Relaxed structures: Pnma NdRhO3(100) on I-42d CuInS2(110)

2 cells of NdRhO3(100) on 2 of CuInS2(110), with [010] along [1-10]; the film is strained by +3.9% and +0.1% in the plane and −3.5% along its normal. The learned potential PET-MAD placed the film on the substrate, for up to three pairs of terminations. DFT then relaxed up to 6 Å on each side of the interface, with the rest of the substrate held and the rest of the film rigid, and the same atoms of each slab alone.

The interface (24 Cu, 24 In, 32 Nd, 96 O, 32 Rh and 48 S atoms), relaxed in r2SCAN+rVV10:
256
Lattice="4.4591 6.3681 0 -9.0945 6.3681 0 0 0 60.48" pbc="T T F"
S 1.046 3.769 7.911
S -1.272 10.137 7.911
S -1.075 0.843 8.035
S -3.393 7.211 8.035
In -5.427 5.997 8.643
In 1.35 5.997 8.643
Cu -0.854 2.984 8.711
Cu -3.172 9.352 8.711
Cu -4.719 3.312 9.893
Cu 2.058 3.312 9.893
S -2.435 3.916 9.98
S -4.753 10.284 9.98
In -9.027 6.399 10.06
In -2.251 6.399 10.06
S -6.765 7.344 10.2
S 0.012 7.344 10.2
S -5.639 4.064 11.885
S 1.138 4.064 11.885
In -1.183 3.179 11.994
Cu -5.688 6.367 11.994
Cu 1.089 6.367 11.994
In -3.501 9.547 11.994
S -3.504 7.072 12.12
S 3.273 7.072 12.12
S -6.908 7.072 13.831
S -0.131 7.072 13.831
Cu 0 0 13.944
In -4.547 3.184 13.944
In 2.229 3.184 13.944
Cu -2.318 6.368 13.944
S -2.231 4.072 14.057
S -4.549 10.441 14.057
S -1.072 0.888 15.775
S -3.39 7.256 15.775
Cu -1.159 3.184 15.888
In -5.706 6.368 15.888
In 1.071 6.368 15.888
Cu -3.477 9.552 15.888
S 1.028 3.888 16
S -1.29 10.256 16
S -2.36 3.888 17.718
S -4.678 10.256 17.718
In 0 0 17.831
Cu -4.547 3.184 17.831
Cu 2.23 3.184 17.831
In -2.318 6.368 17.831
S -6.778 7.256 17.944
S -0.001 7.257 17.944
S -5.619 4.072 19.662
S 1.157 4.073 19.662
In -1.159 3.184 19.774
Cu -5.706 6.368 19.774
Cu 1.071 6.368 19.774
In -3.477 9.552 19.774
S -3.519 7.072 19.887
S 3.257 7.072 19.887
S -6.908 7.072 21.605
S -0.131 7.072 21.605
Cu 0 0 21.718
In -4.547 3.184 21.718
In 2.23 3.184 21.718
Cu -2.318 6.368 21.718
S -2.231 4.072 21.831
S -4.549 10.441 21.831
S -1.072 0.888 23.549
S -3.39 7.256 23.549
Cu -1.159 3.184 23.662
In -5.706 6.368 23.662
In 1.071 6.368 23.662
Cu -3.477 9.552 23.662
S 1.028 3.888 23.774
S -1.29 10.256 23.774
S -2.35 3.9 25.492
S -4.66 10.216 25.522
Cu -4.525 3.195 25.587
In -2.297 6.372 25.584
Cu -6.833 9.511 25.571
In -4.654 12.695 25.604
S -6.801 7.233 25.728
S 0.01 7.276 25.739
S 1.244 4.167 27.349
S -5.664 4.019 27.414
In -1.028 3.313 27.523
Cu -5.789 6.281 27.566
Cu 1.074 6.439 27.633
S -3.595 6.971 27.603
S 3.227 7.205 27.627
In -3.481 9.422 27.594
Cu -8.597 6.453 28.766
Cu -2.471 6.069 29.323
In -0.34 9.106 29.334
S -2.442 3.736 29.538
S -6.689 7.248 29.471
S -4.43 10.724 29.468
In 2.169 3.449 29.559
S -0.218 6.665 29.551
O -2.183 8.74 30.591
O 0.415 2.762 30.68
O -4.121 5.898 30.742
O 2.239 5.281 30.757
Nd -1.781 1.367 31.256
Nd -6.357 4.854 31.277
O -5.871 9.112 31.514
O -4.521 3.361 31.555
Rh -2.922 4.646 31.731
Rh -0.764 7.735 31.713
Rh -7.466 7.862 31.72
Rh -5.225 11.01 31.753
O 0.031 0.229 31.929
Nd -3.93 7.847 31.975
Nd 0.445 4.608 32.195
O -1.462 5.932 32.203
O -1.742 3.183 32.784
O -6.291 6.507 32.835
O 0.977 7.127 32.782
O -3.493 10.419 32.813
O 1.031 2.365 33.476
O 2.843 4.885 33.481
O -3.579 5.361 33.519
O -1.649 8.197 33.496
Nd -3.892 2.922 34.108
Nd -8.431 6.149 34.196
O -4.473 8.13 34.268
Rh -0.616 2.973 34.542
O 0.04 4.92 34.505
Rh -5.139 6.191 34.523
Rh 1.654 6.195 34.535
Rh -2.885 9.419 34.525
O -1.211 1.053 34.72
O -5.74 4.267 34.735
Nd -1.841 6.251 34.857
Nd -6.346 9.407 34.907
O -2.239 3.598 35.669
O -6.74 6.852 35.665
O 0.507 7.502 35.661
O -4.055 10.688 35.673
O 0.514 2.74 36.232
O 2.299 5.231 36.218
O -4.034 5.924 36.232
O -2.248 8.415 36.218
Nd -1.794 1.474 37.005
Nd -6.342 4.658 37.005
O -1.339 5.9 37.196
O -5.886 9.084 37.196
Rh -2.89 4.623 37.35
Rh -7.437 7.807 37.35
Rh -0.66 7.806 37.351
Rh -5.208 10.99 37.351
O 0.11 0.162 37.507
O -4.437 3.346 37.507
Nd 0.561 4.585 37.692
Nd -3.986 7.769 37.692
O -1.739 3.321 38.467
O -6.286 6.505 38.467
O 0.933 7.19 38.482
O -3.614 10.375 38.482
O 0.977 2.414 39.03
O 2.757 4.914 39.041
O -3.57 5.598 39.03
O -1.79 8.098 39.041
Nd -3.94 2.993 39.816
Nd -8.487 6.177 39.816
O 0.068 4.936 40
O -4.479 8.12 40
Rh -0.613 3.028 40.159
Rh -5.161 6.212 40.159
Rh 1.615 6.215 40.158
Rh -2.932 9.399 40.158
O -1.294 1.123 40.316
O -5.841 4.307 40.316
Nd -1.833 6.248 40.502
Nd -6.38 9.432 40.502
O -2.207 3.644 41.289
O -6.755 6.829 41.289
O 0.467 7.518 41.279
O -4.08 10.702 41.279
O 2.299 5.231 41.837
O -2.248 8.415 41.837
O 0.514 2.74 41.851
O -4.034 5.924 41.851
Nd -1.794 1.474 42.624
Nd -6.342 4.658 42.624
O -1.339 5.9 42.815
O -5.886 9.084 42.815
Rh -2.89 4.623 42.969
Rh -7.437 7.807 42.969
Rh -0.66 7.806 42.97
Rh -5.208 10.99 42.97
O 0.11 0.162 43.126
O -4.437 3.346 43.126
Nd 0.561 4.585 43.311
Nd -3.986 7.769 43.311
O -1.739 3.321 44.086
O -6.286 6.505 44.086
O 0.933 7.19 44.101
O -3.614 10.375 44.101
O 0.977 2.414 44.648
O -3.57 5.598 44.648
O 2.757 4.914 44.659
O -1.79 8.098 44.659
Nd -3.94 2.993 45.435
Nd -8.487 6.177 45.435
O 0.068 4.936 45.619
O -4.479 8.12 45.619
Rh -0.613 3.028 45.778
Rh -5.161 6.212 45.778
Rh 1.615 6.215 45.777
Rh -2.932 9.399 45.777
O -1.294 1.123 45.935
O -5.841 4.307 45.935
Nd -1.833 6.248 46.121
Nd -6.38 9.432 46.121
O -2.207 3.644 46.908
O -6.755 6.829 46.908
O 0.467 7.518 46.898
O -4.08 10.702 46.898
O 0.514 2.74 47.469
O 2.299 5.231 47.456
O -4.034 5.924 47.469
O -2.248 8.415 47.456
Nd -1.756 1.462 48.262
Nd -6.303 4.646 48.262
O -1.302 5.891 48.507
O -5.85 9.075 48.507
Rh -2.891 4.626 48.661
Rh -7.438 7.81 48.661
Rh -0.654 7.812 48.661
Rh -5.202 10.996 48.661
O 0.097 0.167 48.897
O -4.45 3.351 48.897
Nd 0.615 4.55 49.004
Nd -3.932 7.734 49.004
O -1.662 3.366 49.666
O -6.209 6.55 49.666
O 0.95 7.08 49.662
O -3.597 10.264 49.662
O 0.966 2.37 50.375
O 2.781 4.961 50.375
O -3.581 5.554 50.375
O -1.766 8.145 50.375
Nd -3.96 3.005 51.299
Nd -8.507 6.189 51.299
Rh -0.783 3.04 51.433
O 0.11 4.9 51.368
Rh -5.331 6.224 51.433
Rh 1.553 6.374 51.432
O -4.437 8.084 51.368
Rh -2.994 9.558 51.432
O -1.386 1.204 51.696
O -5.933 4.388 51.696
Nd -1.722 6.183 51.834
Nd -6.269 9.367 51.834
O -2.185 3.947 52.479
O -6.732 7.131 52.479
O 0.225 7.382 52.479
O -4.323 10.566 52.479

The strained slab of Pnma NdRhO3(100) alone (32 Nd, 96 O and 32 Rh atoms), relaxed in r2SCAN+rVV10:
160
Lattice="4.4591 6.3681 0 -9.0945 6.3681 0 0 0 35.84" pbc="T T F"
O 0.157 2.691 7.105
O 2.189 5.593 7.103
O -4.389 5.875 7.106
O -2.358 8.774 7.105
Nd -1.792 1.473 7.713
Nd -6.335 4.653 7.718
O -1.468 5.99 7.858
O -6.018 9.175 7.856
Rh -3.045 4.831 8.107
Rh -0.917 7.868 8.104
Rh -7.595 8.015 8.107
Rh -5.464 11.055 8.103
O -0.035 0.241 8.301
O -4.576 3.42 8.298
Nd 0.434 4.66 8.287
Nd -4.117 7.846 8.286
O -1.818 3.357 9.188
O -6.367 6.542 9.187
O 0.887 7.218 9.188
O -3.661 10.403 9.188
O 0.984 2.299 9.893
O 2.834 4.941 9.885
O -3.563 5.482 9.893
O -1.711 8.126 9.886
Nd -3.919 2.958 10.53
Nd -8.467 6.143 10.53
O -0.001 4.964 10.631
O -4.548 8.148 10.631
Rh -0.641 3.033 10.857
Rh -5.189 6.217 10.856
Rh 1.599 6.222 10.854
Rh -2.948 9.406 10.854
O -1.264 1.103 11.074
O -5.811 4.287 11.072
Nd -1.842 6.249 11.283
Nd -6.389 9.433 11.284
O -2.225 3.661 12.036
O -6.773 6.845 12.036
O 0.466 7.492 12.038
O -4.081 10.676 12.038
O 0.48 2.757 12.594
O 2.265 5.248 12.58
O -4.067 5.941 12.594
O -2.282 8.432 12.58
Nd -1.828 1.49 13.367
Nd -6.375 4.675 13.367
O -1.373 5.916 13.558
O -5.92 9.1 13.558
Rh -2.924 4.639 13.712
Rh -7.471 7.824 13.712
Rh -0.694 7.823 13.713
Rh -5.241 11.007 13.713
O 0.076 0.179 13.869
O -4.471 3.363 13.869
Nd 0.528 4.601 14.054
Nd -4.019 7.786 14.054
O -1.773 3.338 14.829
O -6.32 6.522 14.829
O 0.9 7.207 14.844
O -3.647 10.391 14.844
O 0.944 2.431 15.392
O 2.724 4.93 15.403
O -3.603 5.615 15.392
O -1.824 8.114 15.403
Nd -3.973 3.01 16.178
Nd -8.521 6.194 16.178
O 0.035 4.953 16.362
O -4.512 8.137 16.362
Rh -0.647 3.045 16.521
Rh -5.194 6.229 16.521
Rh 1.581 6.231 16.52
Rh -2.966 9.415 16.52
O -1.327 1.139 16.678
O -5.874 4.323 16.678
Nd -1.866 6.265 16.864
Nd -6.414 9.449 16.864
O 0.434 7.534 17.641
O -4.113 10.718 17.641
O -2.241 3.661 17.651
O -6.788 6.845 17.651
O 0.48 2.757 18.213
O 2.265 5.248 18.199
O -4.067 5.941 18.213
O -2.282 8.432 18.199
Nd -1.828 1.49 18.986
Nd -6.375 4.675 18.986
O -1.373 5.916 19.177
O -5.92 9.1 19.177
Rh -2.924 4.639 19.331
Rh -7.471 7.824 19.331
Rh -0.694 7.823 19.332
Rh -5.241 11.007 19.332
O 0.076 0.179 19.488
O -4.471 3.363 19.488
Nd 0.528 4.601 19.673
Nd -4.019 7.786 19.673
O -1.773 3.338 20.448
O -6.32 6.522 20.448
O 0.9 7.207 20.463
O -3.647 10.391 20.463
O 0.944 2.431 21.01
O 2.724 4.93 21.021
O -3.603 5.615 21.01
O -1.824 8.114 21.021
Nd -3.973 3.01 21.797
Nd -8.521 6.194 21.797
O 0.035 4.953 21.981
O -4.512 8.137 21.981
Rh -0.647 3.045 22.14
Rh -5.194 6.229 22.14
Rh 1.581 6.231 22.139
Rh -2.966 9.415 22.139
O -1.327 1.139 22.297
O -5.874 4.323 22.297
Nd -1.866 6.265 22.483
Nd -6.414 9.449 22.483
O -2.241 3.661 23.27
O -6.788 6.845 23.27
O 0.434 7.534 23.26
O -4.113 10.718 23.26
O 0.48 2.757 23.832
O 2.265 5.248 23.818
O -4.067 5.941 23.832
O -2.282 8.432 23.818
Nd -1.789 1.479 24.624
Nd -6.336 4.663 24.624
O -1.336 5.907 24.869
O -5.883 9.091 24.869
Rh -2.924 4.643 25.023
Rh -7.471 7.827 25.023
Rh -0.688 7.829 25.023
Rh -5.235 11.013 25.023
O 0.063 0.184 25.259
O -4.484 3.368 25.259
Nd 0.581 4.566 25.366
Nd -3.966 7.75 25.366
O -1.695 3.382 26.028
O -6.242 6.566 26.028
O 0.917 7.097 26.024
O -3.63 10.281 26.024
O 0.933 2.387 26.737
O 2.748 4.977 26.737
O -3.615 5.571 26.737
O -1.8 8.161 26.737
Nd -3.993 3.021 27.661
O 0.077 4.916 27.73
Nd -8.54 6.205 27.661
O -4.471 8.1 27.73
Rh -0.817 3.057 27.795
Rh -5.364 6.241 27.795
Rh 1.519 6.39 27.794
Rh -3.028 9.575 27.794
O -1.419 1.22 28.058
O -5.967 4.404 28.058
Nd -1.755 6.199 28.196
Nd -6.302 9.383 28.196
O -2.218 3.964 28.841
O -6.766 7.148 28.841
O 0.191 7.399 28.841
O -4.356 10.582 28.841

The interface (24 Cu, 24 In, 32 Nd, 96 O, 32 Rh and 48 S atoms), relaxed in r2SCAN+rVV10:
256
Lattice="4.4591 6.3681 0 -9.0945 6.3681 0 0 0 60.48" pbc="T T F"
S 1.046 3.769 7.903
S -1.272 10.137 7.903
S -1.075 0.843 8.026
S -3.393 7.211 8.026
In -5.427 5.997 8.635
In 1.35 5.997 8.635
Cu -0.854 2.984 8.703
Cu -3.172 9.352 8.703
Cu -4.719 3.312 9.884
Cu 2.058 3.312 9.884
S -2.435 3.916 9.972
S -4.753 10.284 9.972
In -9.027 6.399 10.052
In -2.251 6.399 10.052
S -6.765 7.344 10.192
S 0.012 7.344 10.192
S -5.639 4.064 11.877
S 1.138 4.064 11.877
In -1.183 3.179 11.986
Cu -5.688 6.367 11.986
Cu 1.089 6.367 11.986
In -3.501 9.547 11.986
S -3.504 7.072 12.111
S 3.273 7.072 12.111
S -6.908 7.072 13.823
S -0.131 7.072 13.823
Cu 0 0 13.936
In -4.547 3.184 13.936
In 2.229 3.184 13.936
Cu -2.318 6.368 13.936
S -2.231 4.072 14.049
S -4.549 10.441 14.049
S -1.072 0.888 15.767
S -3.39 7.256 15.767
Cu -1.159 3.184 15.879
In -5.706 6.368 15.879
In 1.071 6.368 15.879
Cu -3.477 9.552 15.879
S 1.028 3.888 15.992
S -1.29 10.256 15.992
S -2.36 3.888 17.71
S -4.678 10.256 17.71
In 0 0 17.823
Cu -4.547 3.184 17.823
Cu 2.23 3.184 17.823
In -2.318 6.368 17.823
S -6.778 7.256 17.936
S -0.001 7.257 17.936
S -5.619 4.072 19.654
S 1.157 4.073 19.654
In -1.159 3.184 19.766
Cu -5.706 6.368 19.766
Cu 1.071 6.368 19.766
In -3.477 9.552 19.766
S -3.519 7.072 19.879
S 3.257 7.072 19.879
S -6.908 7.072 21.597
S -0.131 7.072 21.597
Cu 0 0 21.71
In -4.547 3.184 21.71
In 2.23 3.184 21.71
Cu -2.318 6.368 21.71
S -2.231 4.072 21.823
S -4.549 10.441 21.823
S -1.072 0.888 23.541
S -3.39 7.256 23.541
Cu -1.159 3.184 23.653
In -5.706 6.368 23.653
In 1.071 6.368 23.653
Cu -3.477 9.552 23.653
S 1.028 3.888 23.766
S -1.29 10.256 23.766
S -2.466 3.943 25.431
Cu -0.131 9.404 25.542
Cu -6.698 9.661 25.517
In -4.628 12.486 25.499
In -2.248 6.455 25.568
S -6.881 7.334 25.619
S -4.496 10.073 25.718
S 0.077 7.173 25.771
In -0.908 3.052 27.083
Cu -5.728 6.224 27.175
S -1.327 10.36 27.284
S 1.202 4.203 27.4
S 3.336 7.059 27.517
S -3.608 6.99 27.577
In -3.421 9.408 28.395
Cu -2.074 5.915 28.805
Cu 0.523 5.862 28.796
Cu -8.406 6.488 28.769
In -4.067 3.46 28.942
In -7.037 9.052 29.193
S -1.661 3.823 29.497
S -6.246 6.691 29.517
S -5.207 10.979 29.476
S -0.783 7.673 29.586
O 0.454 1.775 30.426
O -4.201 4.73 30.618
O -3.405 9.085 30.581
O 1.065 5.726 30.719
O -6.499 9.072 31.348
Nd 3.057 6.912 31.386
Rh -7.244 7.197 31.58
Rh -4.811 10.196 31.56
Rh -2.659 3.918 31.698
Rh -0.265 6.929 31.688
Nd -1.587 10.303 31.848
O -1.931 5.755 31.928
Nd -3.752 7.108 31.934
O 1.272 8.258 31.873
O -3.427 11.625 31.912
Nd 0.655 3.883 32.091
O 3.036 5.07 32.797
O -1.523 8.243 32.822
O 0.34 1.165 32.984
O -4.061 4.196 33.132
O -5.822 6.624 33.119
O -1.378 3.45 33.323
O -4.257 9.224 33.38
O 0.293 6.034 33.492
Nd 0.686 8.499 34.238
Nd -3.976 11.799 34.198
O 1.313 3.414 34.32
O -3.306 6.669 34.32
Rh -0.298 2.191 34.549
Rh -4.842 5.385 34.538
Rh 1.894 5.352 34.538
Rh -2.674 8.575 34.528
O -2.027 10.522 34.552
O 2.575 7.277 34.71
Nd -1.488 5.309 34.811
Nd -5.932 8.429 34.843
O -3.81 4.055 35.713
O -8.256 7.256 35.656
O -1.082 7.945 35.67
O -5.612 11.073 35.657
O -0.998 3.152 36.221
O 0.732 5.681 36.208
O -5.545 6.336 36.221
O -3.815 8.865 36.208
Nd 3.061 6.918 36.995
Nd -1.486 10.102 36.995
O -1.942 5.675 37.185
O -6.489 8.859 37.185
Rh -2.612 3.781 37.339
Rh -7.159 6.965 37.339
Rh -0.383 6.965 37.34
Rh -4.93 10.149 37.34
O 1.177 8.259 37.496
O -3.37 11.443 37.496
Nd 0.719 3.828 37.682
Nd -3.828 7.012 37.682
O 0.319 1.234 38.457
O -4.228 4.418 38.457
O 3.041 5.068 38.472
O -1.507 8.252 38.472
O -1.463 3.476 39.019
O 0.278 6.003 39.03
O -6.01 6.66 39.019
O -4.27 9.187 39.03
Nd 0.675 8.605 39.806
Nd -3.872 11.79 39.806
O 1.218 3.484 39.99
O -3.329 6.668 39.99
Rh -0.342 2.191 40.148
Rh -4.889 5.375 40.148
Rh 1.891 5.375 40.148
Rh -2.657 8.559 40.148
O 2.56 7.268 40.305
O -1.988 10.452 40.305
Nd -1.446 5.331 40.492
Nd -5.993 8.515 40.492
O -3.765 4.088 41.279
O -8.312 7.272 41.279
O -1.04 7.926 41.268
O -5.587 11.11 41.268
O -0.998 3.152 41.84
O 0.732 5.681 41.826
O -5.545 6.336 41.84
O -3.815 8.865 41.826
Nd 3.061 6.918 42.613
Nd -1.486 10.102 42.613
O -1.942 5.675 42.804
O -6.489 8.859 42.804
Rh -2.612 3.781 42.958
Rh -7.159 6.965 42.958
Rh -0.383 6.965 42.959
Rh -4.93 10.149 42.959
O 1.177 8.259 43.115
O -3.37 11.443 43.115
Nd 0.719 3.828 43.3
Nd -3.828 7.012 43.3
O 0.319 1.234 44.076
O -4.228 4.418 44.076
O 3.041 5.068 44.09
O -1.507 8.252 44.09
O -1.463 3.476 44.638
O 0.278 6.003 44.649
O -6.01 6.66 44.638
O -4.27 9.187 44.649
Nd 0.675 8.605 45.424
Nd -3.872 11.79 45.424
O 1.218 3.484 45.608
O -3.329 6.668 45.608
Rh -0.342 2.191 45.767
Rh -4.889 5.375 45.767
Rh 1.891 5.375 45.766
Rh -2.657 8.559 45.766
O 2.56 7.268 45.924
O -1.988 10.452 45.924
Nd -1.446 5.331 46.111
Nd -5.993 8.515 46.111
O -3.765 4.088 46.898
O -8.312 7.272 46.898
O -1.04 7.926 46.887
O -5.587 11.11 46.887
O 0.732 5.681 47.445
O -3.815 8.865 47.445
O -0.998 3.152 47.459
O -5.545 6.336 47.459
Nd 3.13 6.946 48.311
Nd -1.418 10.13 48.311
O -1.96 5.66 48.507
O -6.508 8.844 48.507
Rh -2.629 3.722 48.608
Rh -7.176 6.906 48.608
Rh -0.371 6.956 48.65
Rh -4.918 10.14 48.65
Nd 0.76 3.865 48.913
Nd -3.787 7.049 48.913
O 1.218 8.188 48.919
O -3.33 11.372 48.919
O 2.921 5.022 49.673
O -1.626 8.207 49.673
O 0.422 1.012 49.99
O -4.125 4.197 49.99
O -1.303 3.538 50.05
O -5.85 6.722 50.05
O 0.281 6.052 50.393
O -4.266 9.236 50.393
Rh -0.75 2.185 51.347
Rh -5.297 5.369 51.347
O 0.937 3.459 51.392
Rh 1.943 5.243 51.411
O -3.61 6.643 51.392
Rh -2.605 8.427 51.411
Nd 0.592 8.478 51.392
Nd -3.955 11.662 51.392
Nd -1.689 5.327 51.661
Nd -6.236 8.511 51.661
O 2.694 7.015 51.815
O -1.854 10.199 51.815
O -2.059 3.207 52.505
O -6.606 6.391 52.505
O -1.203 7.522 52.48
O -5.751 10.706 52.48

The strained slab of Pnma NdRhO3(100) alone (32 Nd, 96 O and 32 Rh atoms), relaxed in r2SCAN+rVV10:
160
Lattice="4.4591 6.3681 0 -9.0945 6.3681 0 0 0 35.84" pbc="T T F"
O 0.338 1.871 7.085
O -4.209 5.054 7.085
O 1.087 5.883 7.076
O -3.459 9.068 7.076
O -1.687 5.664 7.67
O -6.235 8.848 7.67
Nd 2.973 7.106 7.912
Nd -1.575 10.292 7.915
Rh -0.249 6.919 8.116
Rh -4.797 10.103 8.116
Nd 0.807 3.895 8.187
Rh -2.743 4.174 8.197
Nd -3.739 7.08 8.187
Rh -7.291 7.359 8.197
O 1.173 8.447 8.282
O -3.376 11.632 8.281
O 2.987 5.064 9.143
O -1.559 8.248 9.143
O 0.328 0.997 9.49
O -4.218 4.181 9.491
O -1.228 3.547 9.569
O -5.775 6.73 9.567
O 0.276 6.176 9.873
O -4.271 9.36 9.873
O 1.318 3.442 10.575
O -3.229 6.626 10.575
Nd 0.632 8.546 10.632
Nd -3.917 11.73 10.631
Rh 1.885 5.381 10.848
Rh -2.662 8.565 10.848
Rh -0.284 2.232 10.885
Rh -4.831 5.416 10.885
O 2.557 7.33 11.05
O -1.991 10.515 11.048
Nd -1.422 5.271 11.23
Nd -5.969 8.454 11.229
O -1.108 7.937 12.042
O -5.656 11.121 12.042
O -3.746 4.092 12.051
O -8.293 7.276 12.05
O -0.992 3.163 12.59
O 0.739 5.692 12.576
O -5.539 6.347 12.59
O -3.809 8.876 12.576
Nd 3.067 6.929 13.363
Nd -1.48 10.113 13.363
O -1.936 5.686 13.554
O -6.483 8.87 13.554
Rh -2.605 3.792 13.708
Rh -7.153 6.976 13.708
Rh -0.377 6.976 13.709
Rh -4.924 10.16 13.709
O 1.183 8.27 13.865
O -3.364 11.454 13.865
Nd 0.726 3.839 14.05
Nd -3.822 7.023 14.05
O 0.325 1.245 14.825
O -4.222 4.429 14.825
O 3.047 5.079 14.84
O -1.5 8.263 14.84
O -1.457 3.487 15.387
O 0.284 6.014 15.398
O -6.004 6.671 15.387
O -4.263 9.198 15.398
Nd 0.681 8.616 16.174
Nd -3.866 11.801 16.174
O 1.224 3.495 16.358
O -3.323 6.679 16.358
Rh -0.336 2.202 16.517
Rh -4.883 5.386 16.517
Rh 1.897 5.386 16.516
Rh -2.65 8.57 16.516
O 2.566 7.279 16.674
O -1.982 10.463 16.674
Nd -1.44 5.341 16.86
Nd -5.987 8.526 16.86
O -3.758 4.099 17.647
O -8.306 7.283 17.647
O -1.034 7.937 17.637
O -5.581 11.121 17.637
O -0.992 3.163 18.209
O 0.739 5.692 18.195
O -5.539 6.347 18.209
O -3.809 8.876 18.195
Nd 3.067 6.929 18.982
Nd -1.48 10.113 18.982
O -1.936 5.686 19.172
O -6.483 8.87 19.172
Rh -2.605 3.792 19.326
Rh -7.153 6.976 19.326
Rh -0.377 6.976 19.328
Rh -4.924 10.16 19.328
O 1.183 8.27 19.483
O -3.364 11.454 19.483
Nd 0.726 3.839 19.669
Nd -3.822 7.023 19.669
O 0.325 1.245 20.444
O -4.222 4.429 20.444
O 3.047 5.079 20.459
O -1.5 8.263 20.459
O -1.457 3.487 21.006
O 0.284 6.014 21.017
O -6.004 6.671 21.006
O -4.263 9.198 21.017
Nd 0.681 8.616 21.793
Nd -3.866 11.801 21.793
O 1.224 3.495 21.977
O -3.323 6.679 21.977
Rh -0.336 2.202 22.136
Rh -4.883 5.386 22.136
Rh 1.897 5.386 22.135
Rh -2.65 8.57 22.135
O 2.566 7.279 22.293
O -1.982 10.463 22.293
Nd -1.44 5.341 22.479
Nd -5.987 8.526 22.479
O -3.758 4.099 23.266
O -8.306 7.283 23.266
O -1.034 7.937 23.256
O -5.581 11.121 23.256
O -0.992 3.163 23.827
O 0.739 5.692 23.814
O -5.539 6.347 23.827
O -3.809 8.876 23.814
Nd 3.136 6.957 24.68
Nd -1.411 10.141 24.68
O -1.954 5.671 24.876
O -6.501 8.855 24.876
Rh -2.623 3.733 24.976
Rh -7.17 6.917 24.976
Rh -0.364 6.967 25.019
Rh -4.912 10.151 25.019
Nd 0.766 3.876 25.281
Nd -3.781 7.06 25.281
O 1.224 8.199 25.287
O -3.324 11.383 25.287
O 2.927 5.033 26.041
O -1.62 8.217 26.041
O 0.429 1.023 26.358
O -1.297 3.549 26.419
O -4.119 4.207 26.358
O -5.844 6.733 26.419
O 0.288 6.063 26.762
O -4.26 9.247 26.762
Rh -0.744 2.196 27.716
Rh -5.291 5.38 27.716
O 0.943 3.47 27.76
Rh 1.949 5.254 27.78
O -3.604 6.654 27.76
Rh -2.598 8.438 27.78
Nd 0.598 8.488 27.76
Nd -3.949 11.672 27.76
Nd -1.682 5.338 28.029
Nd -6.23 8.522 28.029
O 2.7 7.026 28.183
O -1.847 10.21 28.183
O -1.197 7.532 28.848
O -5.744 10.716 28.848
O -2.053 3.218 28.874
O -6.6 6.402 28.874
